Relaxed structures: amorphous SiO2/HfO2 with an oxide layer of 75% Sc and 25% Ce

Each slab has the added oxide between SiO2 below and HfO2 above. Learned potentials melted, quenched and relaxed it. DFT then relaxed only its middle, for up to 12 steps.

A slab (Ce2Hf24O109Sc6Si24), relaxed in r2SCAN:
165
Lattice="10.5 0 0 0 10.5 0 0 0 29" pbc="T T F"
O 4.976 3.59 5.381
O 7.311 4.863 5.433
O 5.118 6.359 5.441
O 6.064 8.851 5.493
O 5.819 0.955 5.582
O 8.28 0.032 5.714
O 8.697 2.614 5.687
O 0.345 1.408 5.76
O 3.318 1.573 5.859
Si 5.746 4.946 5.897
Si 4.845 2.131 6.133
O 3.46 8.271 6.096
Si 6.719 10.214 6.118
Si 8.514 4.124 6.245
O 9.864 5.05 6.191
Si 5.002 7.804 6.171
Si 9.296 1.217 6.263
Si 1.825 1.175 6.437
O 1.703 10.051 6.443
O 1.164 7.209 6.648
Si 2.095 8.552 6.923
Si 0.31 5.913 7.222
O 5.679 4.941 7.53
O 5.481 2.404 7.643
O 1.847 2.175 7.725
O 7.958 3.794 7.741
O 5.318 7.782 7.771
O 6.62 9.999 7.755
O 9.252 0.925 7.893
O 1.253 4.799 7.955
Si 6.4 3.652 8.214
O 9.771 6.56 8.248
O 2.117 8.838 8.522
Si 1.799 3.466 8.704
Si 5.643 9.071 8.704
O 8.858 8.914 8.922
O 4.357 10.012 9.022
Si 9.033 0.01 9.25
O 3.131 3.997 9.454
Si 9.588 7.555 9.505
Si 2.898 9.71 9.652
O 0.789 2.817 9.84
O 6.382 3.825 9.807
O 10.416 0.272 10.013
O 2.401 0.7 9.986
O 6.295 8.545 10.032
O 0.444 7.646 10.378
O 7.895 0.245 10.45
Si 1.007 1.34 10.503
O 8.458 6.936 10.496
Si 3.146 4.647 10.953
O 2.605 6.183 10.992
Si 7.028 7.496 10.983
O 2.781 8.785 10.973
Si 6.125 4.598 11.217
O 6.087 6.238 11.163
Si 1.769 7.552 11.343
O 4.576 4.337 11.61
O 2.107 3.773 11.821
Si 7.859 10.153 11.994
O 0.98 1.329 12.114
O 7.207 4.177 12.289
O 7.257 8.483 12.283
O 9.353 9.904 12.51
O 1.338 7.715 12.896
O 6.754 0.317 12.962
O 3.498 1.337 13.096
Si 1.646 4.157 13.296
O 0.276 4.994 13.316
Si 1.935 1.309 13.421
Sc 8.819 4.422 13.385
O 2.739 5.154 13.982
Sc 10.335 9.244 14.027
Sc 5.147 1.03 14.088
O 9.046 2.635 14.076
O 1.644 2.771 14.185
O 1.478 0.093 14.413
Sc 6.63 8.983 14.355
Hf 1.266 6.563 14.72
O 9.889 7.337 14.713
O 4.798 9.674 14.69
O 8.434 9.823 15.052
O 8.306 4.887 15.235
O 6.385 1.672 15.624
O 1.91 8.146 15.697
O 3.865 1.37 15.949
Ce 8.309 2.711 15.939
Ce 3.364 3.731 15.9
O 6.748 7.861 15.903
Sc 3.01 9.855 15.856
O 5.152 4.542 16.067
O 1.321 5.007 16.076
Sc 8.481 6.711 16.139
Si 8.518 9.979 16.686
O 9.46 0.796 16.918
O 9.33 8.684 17.178
Hf 5.465 1.194 17.42
O 7.035 10.154 17.395
O 4.397 9.791 17.572
O 1.854 2.932 17.713
O 9.792 3.237 17.693
O 7.212 6.221 17.687
O 9.827 6.301 17.696
O 1.55 10.079 17.659
O 4.497 3.046 17.864
O 4.688 6.47 17.945
O 7.074 2.689 18.025
O 1.836 6.566 18.001
Hf 6.007 8.113 17.974
Hf 0.756 4.796 18.066
Hf 0.585 1.369 18.16
Hf 5.876 4.709 18.177
Hf 0.639 8.16 18.155
Hf 3.242 2.934 19.441
Hf 8.624 3.139 19.419
Hf 8.528 6.541 19.392
Hf 3.3 6.57 19.412
O 7.289 8.066 19.39
Hf 3.3 9.989 19.384
O 2.204 4.689 19.528
O 4.738 1.149 19.578
O 2.125 1.211 19.591
O 7.386 4.732 19.629
O 2.16 8.361 19.588
O 9.909 1.482 19.726
O 4.695 4.694 19.83
O 9.967 4.697 19.803
O 10.067 7.938 19.782
O 4.673 8.3 19.753
O 3.563 2.973 21.48
O 8.814 2.969 21.48
O 3.566 6.466 21.475
O 8.813 6.471 21.475
O 3.563 9.982 21.472
O 8.812 9.981 21.471
O 0.839 2.971 21.679
O 6.089 2.968 21.669
O 0.836 6.468 21.672
O 6.087 6.464 21.676
O 0.836 9.972 21.669
O 6.085 9.967 21.672
Hf 4.97 1.218 21.961
Hf 10.22 1.221 21.964
Hf 4.97 4.714 21.966
Hf 10.222 4.717 21.967
Hf 4.976 8.216 21.962
Hf 10.223 8.221 21.959
Hf 2.307 2.969 23.066
Hf 7.554 2.965 23.062
Hf 2.308 6.468 23.058
Hf 7.558 6.465 23.061
Hf 2.307 9.973 23.056
Hf 7.559 9.97 23.058
O 3.596 1.221 23.434
O 8.845 1.217 23.436
O 3.598 4.72 23.439
O 8.846 4.72 23.435
O 3.6 8.222 23.428
O 8.85 8.222 23.428
O 1.154 1.218 23.49
O 6.403 1.218 23.487
O 1.158 4.722 23.493
O 6.406 4.713 23.491
O 1.161 8.22 23.481
O 6.411 8.216 23.487

A slab (Ce2Hf24O109Sc6Si24), relaxed in r2SCAN:
165
Lattice="10.5 0 0 0 10.5 0 0 0 30" pbc="T T F"
O 4.485 0.013 5.276
O 4.401 7.62 5.339
O 4.502 2.638 5.822
O 2.312 8.982 5.916
Si 3.951 9.093 5.875
O 3.802 5.15 6.018
Si 5.057 1.201 6.273
O 6.688 1.162 6.438
Si 4.222 6.594 6.619
O 2.048 3.235 6.65
Si 3.596 3.694 6.667
O 0.42 6.954 7.053
Si 1.615 8.083 7.125
O 8.996 0.065 7.325
O 10.227 4.294 7.276
O 4.698 9.013 7.339
O 5.656 6.439 7.362
O 2.917 7.122 7.534
O 8.428 6.353 7.551
Si 7.608 0.792 7.754
O 4.47 0.941 7.79
Si 0.862 3.185 7.751
Si 9.959 5.845 7.792
O 0.477 1.61 7.934
O 0.916 9.347 7.926
Si 10.395 0.1 8.187
O 4.059 3.789 8.214
Si 6.963 6.134 8.254
O 6.933 4.547 8.544
Si 5.059 10.08 8.486
O 8.03 2.126 8.625
O 6.671 10.283 8.653
O 1.39 3.783 9.177
Si 7.098 3.219 9.414
O 10.303 5.768 9.39
O 7.023 7.247 9.425
O 5.736 2.342 9.532
O 9.957 0.131 9.725
Si 4.321 3.122 9.696
O 4.264 9.616 9.816
Si 0.831 4.853 10.234
O 9.627 8.053 10.339
O 3.258 2.098 10.382
O 1.651 8.909 10.414
Si 7.997 7.801 10.623
O 2.144 5.66 10.758
O 7.327 3.819 10.918
O 4.711 4.136 10.945
Si 3.178 9.169 10.914
Sc 8.796 0.199 11.22
O 7.479 9.222 11.159
Si 0.338 8.499 11.296
O 0.115 4.174 11.513
O 8.046 6.559 11.624
O 3.545 7.772 11.678
Si 2.809 1.585 11.863
Si 6.025 3.968 11.923
O 1.218 1.817 12.042
Si 2.433 6.612 12.028
O 3.037 10.421 11.954
O 9.141 1.963 12.051
O 0.962 7.333 12.327
O 10.275 9.657 12.311
Si 10.454 2.8 12.366
O 6.226 2.63 12.835
O 5.9 5.194 13.008
O 3.566 1.967 13.204
O 2.857 5.872 13.401
Sc 7.615 6.432 13.419
O 5.426 9.882 13.577
O 7.744 8.43 13.909
O 7.737 0.701 13.986
O 10.465 3.113 13.974
Sc 3.683 0.179 14.155
Si 6.916 2.168 14.214
Si 6.857 9.751 14.248
O 1.847 9.18 14.397
Ce 0.119 10.351 14.446
O 9.274 5.969 14.47
Hf 4.552 5.833 14.677
O 7.707 3.473 14.909
Ce 1.17 7.07 15.147
O 6.405 6.492 15.243
O 5.829 1.812 15.338
O 1.79 1.05 15.394
Hf 9.666 4.231 15.387
O 9.996 8.502 15.357
O 3.519 7.236 15.531
O 6.914 9.593 15.906
Sc 8.154 7.799 15.98
O 4.285 10.147 15.979
O 4.748 4.626 16.216
O 0.728 5.128 16.23
Sc 6.79 4.762 16.406
O 10.374 0.321 16.89
Hf 5.756 0.599 16.929
Si 1.408 0.904 16.959
O 8.428 5.85 16.96
Sc 3.461 8.649 16.971
O 1.515 7.774 17.207
O 9.449 3.343 17.282
O 4.3 1.918 17.768
O 2.284 10.262 17.765
O 1.554 2.186 17.908
O 6.467 3.546 17.922
O 2.617 4.648 17.935
O 8.605 8.3 17.959
O 7.585 0.563 18.121
Hf 0.798 4.096 18.208
Hf 4.375 3.849 18.261
O 5.042 10.037 18.546
O 3.713 7.553 18.59
Hf 9.43 10.05 18.588
O 6.372 6.275 18.743
Hf 8.075 2.748 18.898
Hf 8.322 6.398 18.926
Hf 3.269 0.808 19.248
Hf 1.687 7.457 19.174
O 0.334 5.988 19.326
O 9.612 1.609 19.581
O 8.604 4.508 19.731
O 0.393 8.897 19.733
O 4.089 4.995 20.015
Hf 6.543 10.198 19.969
O 6.584 1.853 20.104
Hf 4.935 6.848 20.078
O 1.089 3.631 20.2
O 3.918 2.533 20.26
O 8.503 9.819 20.336
O 1.587 0.797 20.473
O 6.288 8.287 20.716
O 8.927 7.169 20.836
O 3.968 10.378 20.834
O 2.988 7.485 20.959
Hf 0.143 2.12 21.281
Hf 2.798 3.938 21.408
Hf 10.195 5.642 21.667
Hf 10.038 9.105 21.739
Hf 5.417 2.146 21.796
O 5.931 6.022 21.777
O 6.253 0.086 21.897
O 1.708 5.456 22.042
Hf 2.612 0.365 22.277
O 9.802 3.79 22.323
O 9.76 0.622 22.419
O 1.86 2.293 22.449
Hf 7.474 7.408 22.358
O 7.282 2.497 22.614
O 4.494 3.917 22.551
O 1.327 9.42 22.58
O 0.24 7.331 22.828
Hf 2.331 7.489 22.832
O 8.416 9.087 22.975
O 4.328 1.107 23.101
O 8.538 5.83 23.064
Hf 8.05 0.746 23.535
O 3.448 9.221 23.532
Hf 5.368 9.672 23.514
Hf 5.135 5.63 23.574
Hf 8.174 3.873 23.749
O 5.933 7.701 23.684
O 3.381 6.362 24.076
O 6.52 4.631 24.548
O 6.608 0.054 24.704
O 8.773 2.217 24.654

A slab (Ce2Hf24O109Sc6Si24), relaxed in r2SCAN:
165
Lattice="10.5 0 0 0 10.5 0 0 0 29" pbc="T T F"
O 0.985 2.749 5.325
O 1.237 5.369 5.451
O 4.037 5.784 5.522
O 2.121 0.061 5.699
O 10.129 0.573 5.699
O 2.299 7.861 5.676
O 9.185 4.072 5.907
Si 1.067 1.28 6.034
Si 0.334 4.105 6.022
O 6.572 4.59 6.01
Si 2.515 6.272 5.999
O 8.583 8.67 6.004
O 7.373 2.01 6.087
O 6.233 7.219 6.07
Si 5.492 5.781 6.336
Si 7.741 3.559 6.538
O 6.373 9.893 6.543
Si 1.964 9.177 6.574
Si 9.562 9.841 6.612
Si 7.108 8.425 6.703
Si 7.122 0.737 7.102
O 0.416 9.106 7.124
O 8.574 0.166 7.629
O 1.441 1.63 7.603
O 0.587 4.054 7.622
O 2.531 6.176 7.617
O 5.068 5.57 7.897
O 2.905 9.26 7.9
O 7.752 3.458 8.194
O 3.155 3.699 8.167
Si 1.657 3.068 8.339
O 7.347 8.009 8.262
O 6.284 1.317 8.358
Si 3.575 5.255 8.451
Si 6.927 2.521 9.245
Si 3.123 9.544 9.49
O 4.168 0.219 9.754
O 1.431 3.02 9.946
Si 7.17 8.069 9.871
O 3.597 5.642 9.994
O 1.706 10.092 10.025
O 8.041 1.723 10.091
O 5.755 3.147 10.137
O 5.872 7.212 10.342
O 3.5 8.21 10.387
O 9.693 10.232 10.403
O 8.408 7.218 10.507
O 7.192 9.593 10.461
Si 8.25 0.301 10.819
Sc 4.375 1.809 10.796
Si 4.333 6.875 10.794
O 0.423 8.071 11.088
Si 0.562 9.702 11.061
Si 1.278 2.882 11.552
Si 9.568 7.398 11.607
O 10.307 2.426 11.947
O 2.537 1.968 12.055
O 9.897 5.906 12.137
O 4.438 6.196 12.266
O 8.302 0.758 12.37
O 5.309 1.204 12.362
O 1.532 4.289 12.404
O 0.871 10.288 12.519
O 7.945 3.442 12.564
Si 8.947 2.171 12.845
O 9.014 8.328 12.82
Ce 6.72 5.083 12.898
Si 0.523 5.39 13.192
O 4.927 3.637 13.308
O 1.746 6.462 13.451
Sc 3.365 4.956 13.634
O 6.76 7.226 13.581
Hf 2.215 0.582 13.743
Si 5.234 2.047 13.715
Si 7.868 8.377 13.951
O 2.908 9.338 14.3
O 7.139 9.716 14.339
O 9.342 2.078 14.378
O 3.936 1.489 14.542
O 10.268 4.864 14.472
O 6.441 1.91 14.783
O 4.178 6.336 14.95
Hf 2.514 7.6 14.95
O 6.851 4.984 14.987
O 9.991 9.741 15.243
O 1.473 1.374 15.351
O 2.317 4.624 15.447
O 8.417 7.717 15.406
Sc 6.041 6.999 15.622
O 0.666 7.471 15.78
Sc 6.52 0.066 15.998
Hf 9.983 1.085 15.966
Si 9.799 8.366 16.044
O 4.682 3.641 16.357
Sc 0.319 4.588 16.363
O 5.383 8.749 16.364
Sc 3.531 1.886 16.555
Ce 6.895 3.321 16.556
O 8.093 0.936 16.849
O 9.589 3.01 16.99
Hf 3.578 5.212 16.966
O 2.918 7.35 16.969
O 5.566 1.525 17.329
O 5.447 6.142 17.331
O 9.757 5.927 17.404
O 3.353 0.075 17.516
O 9.875 8.537 17.631
O 0.191 0.704 17.926
O 2.235 2.639 17.903
O 1.718 5.305 17.967
Hf 0.984 7.411 18.091
Hf 4.174 8.666 18.083
O 7.318 4.391 18.499
Hf 9.489 2.117 18.848
O 2.087 8.951 18.917
O 5.731 9.611 18.864
Hf 2.013 0.482 19.017
O 3.955 4.515 19.011
Hf 9.061 5.628 19.225
Hf 5.727 0.948 19.281
O 10.287 3.991 19.335
Hf 5.691 5.692 19.302
Hf 1.964 3.85 19.431
O 4.33 7.213 19.575
O 7.582 1.734 19.659
O 3.832 1.521 19.788
O 7.41 6.722 19.761
O 0.208 6.814 19.778
O 0.779 1.924 19.89
O 2.201 0.365 21.412
O 5.71 0.368 21.41
O 9.211 0.368 21.406
O 2.199 5.617 21.414
O 5.708 5.622 21.41
O 9.206 5.621 21.416
O 2.204 2.889 21.612
O 5.707 2.893 21.602
O 9.205 2.895 21.604
O 2.214 8.142 21.609
O 5.713 8.145 21.601
O 9.216 8.143 21.609
Hf 0.453 1.775 21.895
Hf 3.957 1.777 21.897
Hf 7.458 1.777 21.891
Hf 0.463 7.025 21.902
Hf 3.963 7.028 21.896
Hf 7.463 7.028 21.896
Hf 2.205 4.36 22.997
Hf 5.708 4.362 22.991
Hf 9.205 4.361 22.997
Hf 2.214 9.611 22.997
Hf 5.716 9.61 22.992
Hf 9.216 9.613 22.993
O 0.457 0.399 23.367
O 3.959 0.402 23.366
O 7.467 0.402 23.361
O 0.451 3.208 23.424
O 3.959 3.212 23.422
O 7.455 3.211 23.42
O 0.457 5.65 23.374
O 3.955 5.652 23.363
O 7.454 5.654 23.369
O 0.468 8.458 23.429
O 3.969 8.46 23.424
O 7.463 8.461 23.422

A slab (Ce2Hf24O109Sc6Si24), relaxed in r2SCAN:
165
Lattice="10.5 0 0 0 10.5 0 0 0 29" pbc="T T F"
O 5.09 1.649 5.282
O 2.459 2.173 5.298
O 3.092 10.142 5.264
O 7.808 2.2 5.547
O 2.63 7.328 5.572
Si 3.602 1.123 5.767
O 6.095 4.151 5.808
O 10.441 2.784 5.862
O 9.418 0.23 6.025
Si 6.279 2.517 5.999
O 2.141 4.635 5.955
O 0.182 6.115 6.017
Si 3.26 8.761 6.115
Si 1.507 3.139 6.194
Si 9.194 1.832 6.323
Si 1.749 6.162 6.348
O 4.846 8.746 6.338
O 8.343 5.433 6.454
O 9.32 8.074 6.582
Si 6.777 5.261 6.799
O 6.265 6.781 6.754
O 7.219 9.412 6.877
Si 9.443 6.507 6.953
Si 8.832 9.543 6.978
Si 6.088 8.315 7.244
O 3.617 1.126 7.398
O 6.202 2.205 7.598
O 2.619 8.9 7.592
O 1.699 2.822 7.789
O 8.988 1.961 7.948
O 1.749 6.509 7.955
O 6.53 4.688 8.299
Si 3.077 2.262 8.425
O 4.138 3.494 8.525
O 9.324 9.931 8.476
O 9.465 6.393 8.585
Si 5.746 3.326 8.676
Si 2.61 7.685 8.667
O 5.972 8.357 8.877
O 3.969 6.852 8.981
Si 9.049 0.883 9.155
O 2.777 1.484 9.753
O 7.67 0.574 9.911
Si 9.499 5.623 9.966
Si 5.057 7.609 9.976
O 10.167 1.548 10.1
O 10.373 4.327 10.103
O 1.969 8.24 10.069
O 5.948 2.856 10.206
O 6.005 6.65 10.902
O 4.31 8.688 10.915
O 8.632 6.356 11.041
Si 10.39 2.845 11.056
Si 2.57 1.5 11.344
O 7.381 8.777 11.363
Si 2.741 8.855 11.43
Si 7.408 10.415 11.383
Si 5.499 2.226 11.663
O 1.351 2.534 11.683
Si 7.328 7.204 11.692
O 2.385 10.435 11.702
O 6.001 0.663 11.774
O 3.91 2.167 11.948
O 9.191 3.193 12.004
O 8.533 0.396 12.379
O 6.243 3.101 12.795
O 2.491 8.057 12.777
Sc 8.073 2.113 13.185
O 7.33 6.85 13.254
O 3.572 4.533 13.903
Ce 5.468 4.691 14.541
O 9.432 1.854 14.643
O 0.389 4.468 14.557
O 8.095 4.761 14.588
Si 8.152 6.402 14.656
Sc 2.883 7.992 14.739
O 9.517 7.198 14.833
O 7.017 0.782 14.887
O 4.66 6.854 14.88
Hf 2.123 4.522 15.282
O 4.498 9.668 15.521
O 5.207 2.923 15.552
Si 8.439 1.032 15.667
Sc 9.502 3.776 15.664
O 1.585 9.223 15.694
O 2.212 6.447 15.946
O 7.154 6.692 15.919
Hf 5.257 1.001 16.009
O 2.225 2.772 16.097
Sc 5.481 8.011 16.188
Sc 10.255 8.474 16.16
O 8.965 10.143 16.286
O 8.102 2.417 16.494
O 3.825 1.166 17.578
O 3.902 7.898 17.597
O 6.283 0.675 17.676
O 3.704 4.599 17.705
O 9.065 4.62 17.664
Ce 2.446 9.847 17.745
O 1.213 4.614 17.756
O 9.055 7.963 17.789
O 1.113 7.956 17.859
O 1.136 1.136 17.951
O 6.527 4.604 17.992
O 6.499 8.08 17.976
Hf 2.503 2.836 18.067
Hf 2.539 6.294 18.058
Hf 7.777 6.316 18.21
Sc 7.894 9.761 18.349
Hf 7.887 2.966 18.42
O 8.678 1.098 18.485
Hf 5.138 0.987 19.416
Hf 5.062 4.552 19.383
Hf 10.491 4.621 19.408
Hf 10.37 1.023 19.518
O 4.036 2.757 19.531
Hf 10.397 8.017 19.487
Hf 5.117 8.066 19.479
O 3.998 9.796 19.46
O 3.997 6.32 19.583
O 9.232 6.262 19.654
O 1.332 2.897 19.843
O 9.336 3.018 19.776
O 1.329 6.291 19.846
O 9.309 9.671 19.76
O 1.287 9.776 19.839
O 6.502 2.708 19.863
O 6.541 6.35 19.873
O 6.503 9.821 19.932
O 0.157 1.062 21.55
O 5.406 1.057 21.562
O 0.152 4.557 21.55
O 5.402 4.552 21.564
O 5.403 8.048 21.563
O 0.154 8.059 21.552
O 2.686 1.056 21.746
O 2.682 4.561 21.748
O 2.683 8.059 21.748
O 7.934 1.055 21.756
O 7.929 4.552 21.764
O 7.932 8.054 21.759
Hf 1.568 2.808 22.029
Hf 1.567 6.309 22.032
Hf 6.817 6.303 22.05
Hf 1.568 9.809 22.032
Hf 6.821 9.804 22.046
Hf 6.817 2.802 22.05
Hf 4.152 1.055 23.143
Hf 9.409 1.056 23.141
Hf 4.15 4.556 23.144
Hf 9.409 4.553 23.142
Hf 4.151 8.055 23.144
Hf 9.407 8.055 23.142
O 0.204 2.808 23.508
O 5.447 2.802 23.523
O 0.203 6.306 23.509
O 5.448 6.301 23.523
O 0.203 9.81 23.507
O 5.447 9.805 23.513
O 3.005 2.807 23.559
O 8.262 2.802 23.576
O 3.005 6.309 23.563
O 8.263 6.306 23.572
O 3.004 9.807 23.566
O 8.261 9.806 23.572

A slab (Ce2Hf24O109Sc6Si24), relaxed in r2SCAN:
165
Lattice="10.5 0 0 0 10.5 0 0 0 29" pbc="T T F"
O 4.387 8.602 5.244
O 2.157 7.042 5.383
O 7.006 9.18 5.409
O 1.742 9.541 5.462
O 4.971 0.527 5.654
O 9.665 8.575 5.671
Si 2.89 8.423 5.819
Si 5.517 9.542 5.96
O 5.868 2.868 6.098
O 2.182 4.626 6.123
O 10.315 5.756 6.063
O 10.125 0.453 6.191
O 7.888 6.806 6.167
Si 8.16 8.385 6.242
O 8.047 4.34 6.268
Si 0.329 9.527 6.281
O 3.144 2.26 6.406
Si 1.388 6 6.361
Si 4.702 1.822 6.565
O 0.4 2.81 6.582
Si 8.85 5.644 6.732
Si 1.938 3.24 6.886
Si 7.188 3.207 6.99
O 8.286 2.009 7.145
Si 9.874 1.693 7.163
O 3.113 8.473 7.436
O 5.635 9.435 7.574
O 8.072 8.752 7.837
O 0.643 9.047 7.819
O 1.496 6.551 7.892
O 4.987 1.571 8.158
O 8.966 5.626 8.355
Si 1.843 8.073 8.36
O 1.97 3.516 8.471
O 6.578 3.609 8.46
O 10.328 1.296 8.648
Si 6.776 9.222 8.7
Si 5.473 2.648 9.244
O 7.132 0.15 9.334
O 6.559 8.068 9.744
O 9.241 3.552 9.861
Si 8.91 5.194 9.905
O 2.436 8.148 9.862
Si 10.02 2.134 10.041
O 4.058 3.143 10.019
Si 2.299 3.382 10.056
O 7.398 5.653 10.495
O 6.266 2.147 10.602
O 1.099 2.297 10.588
O 4.694 6.64 10.564
O 10.099 5.842 10.706
Si 7.343 0.852 10.754
Si 6.316 6.856 10.813
O 8.902 1.281 10.917
Si 3.53 7.722 11.06
O 2.235 4.377 11.31
O 4.424 9.04 11.575
O 6.783 10.38 11.896
Sc 5.003 3.404 12.132
Sc 0.843 6.246 12.158
O 2.595 7.16 12.205
O 6.575 7.681 12.22
Si 5.836 9.132 12.418
O 5.587 5.13 12.642
Sc 1.663 3.239 13.131
O 9.979 7.361 13.09
O 10.44 2.213 13.235
O 9.97 10.047 13.224
O 6.468 2.743 13.352
O 3.63 2.79 13.384
O 0.854 4.951 13.714
Si 9.903 0.962 13.996
Si 10.233 8.622 13.983
O 5.637 9.487 13.969
Sc 6.441 5.014 14.336
O 1.301 8.645 14.462
O 8.294 1.043 14.582
Si 7.018 2.095 14.7
O 1.895 3.166 15.314
Sc 3.905 2.839 15.431
O 7.605 3.479 15.393
O 3.784 8.121 15.385
O 9.295 8.644 15.364
O 0.079 0.752 15.481
O 5.821 1.388 15.544
O 4.881 4.717 15.598
Sc 0.789 4.79 15.623
O 6.816 6.641 15.576
O 3.301 0.712 15.715
Si 2.191 8.121 15.675
Hf 4.82 9.978 15.679
O 1.767 6.548 16.148
O 9.367 5.404 16.218
Hf 8.996 0.049 16.614
Hf 8.469 7.2 16.663
Ce 4.971 6.556 16.926
O 1.916 8.94 17.047
Ce 1.758 1.232 17.219
Hf 8.531 3.691 17.181
O 7.8 9.105 17.314
O 8.019 1.608 17.362
O 3.389 2.948 17.508
O 10.46 3.165 17.496
O 5.131 9.01 17.456
O 10.411 0.108 18.007
O 10.075 7.74 17.98
O 6.974 6.766 18.191
Hf 1.452 7.053 18.205
O 6.858 3.628 18.301
O 3.444 7.27 18.291
O 2.819 0.375 18.757
O 8.883 5.028 18.878
O 1.496 5.201 18.915
O 4.923 5.209 18.98
Hf 3.729 9.165 19.147
Hf 6.875 8.967 19.191
O 5.701 0.119 19.268
Hf 7.042 1.636 19.259
Hf 3.593 3.675 19.304
Hf 0.043 3.863 19.438
Hf 6.885 5.181 19.529
Hf 10.042 9.258 19.458
O 8.313 10.478 19.547
O 1.562 8.347 19.792
O 5.185 2.65 19.939
O 8.771 2.647 19.936
O 1.712 2.766 19.87
O 5.25 8.025 19.976
O 8.576 7.978 19.979
O 3.429 4.023 21.529
O 6.931 4.019 21.529
O 10.428 4.022 21.528
O 3.436 9.268 21.524
O 6.93 9.271 21.527
O 10.436 9.273 21.524
O 3.432 1.494 21.715
O 6.927 1.494 21.72
O 10.429 1.497 21.722
O 3.429 6.743 21.725
O 6.934 6.741 21.717
O 10.426 6.745 21.723
Hf 1.68 2.612 22.008
Hf 5.178 2.614 22.01
Hf 8.678 2.611 22.01
Hf 1.679 7.859 22.008
Hf 5.182 7.859 22.009
Hf 8.679 7.861 22.008
Hf 3.432 0.024 23.106
Hf 6.928 0.026 23.111
Hf 10.431 0.024 23.108
Hf 3.426 5.273 23.115
Hf 6.93 5.275 23.112
Hf 10.425 5.274 23.113
O 1.683 1.17 23.531
O 5.177 1.175 23.538
O 8.677 1.174 23.537
O 1.677 3.978 23.484
O 5.176 3.981 23.485
O 8.677 3.982 23.483
O 1.673 6.42 23.537
O 5.182 6.423 23.536
O 8.675 6.426 23.543
O 1.684 9.228 23.479
O 5.183 9.231 23.481
O 8.683 9.234 23.476
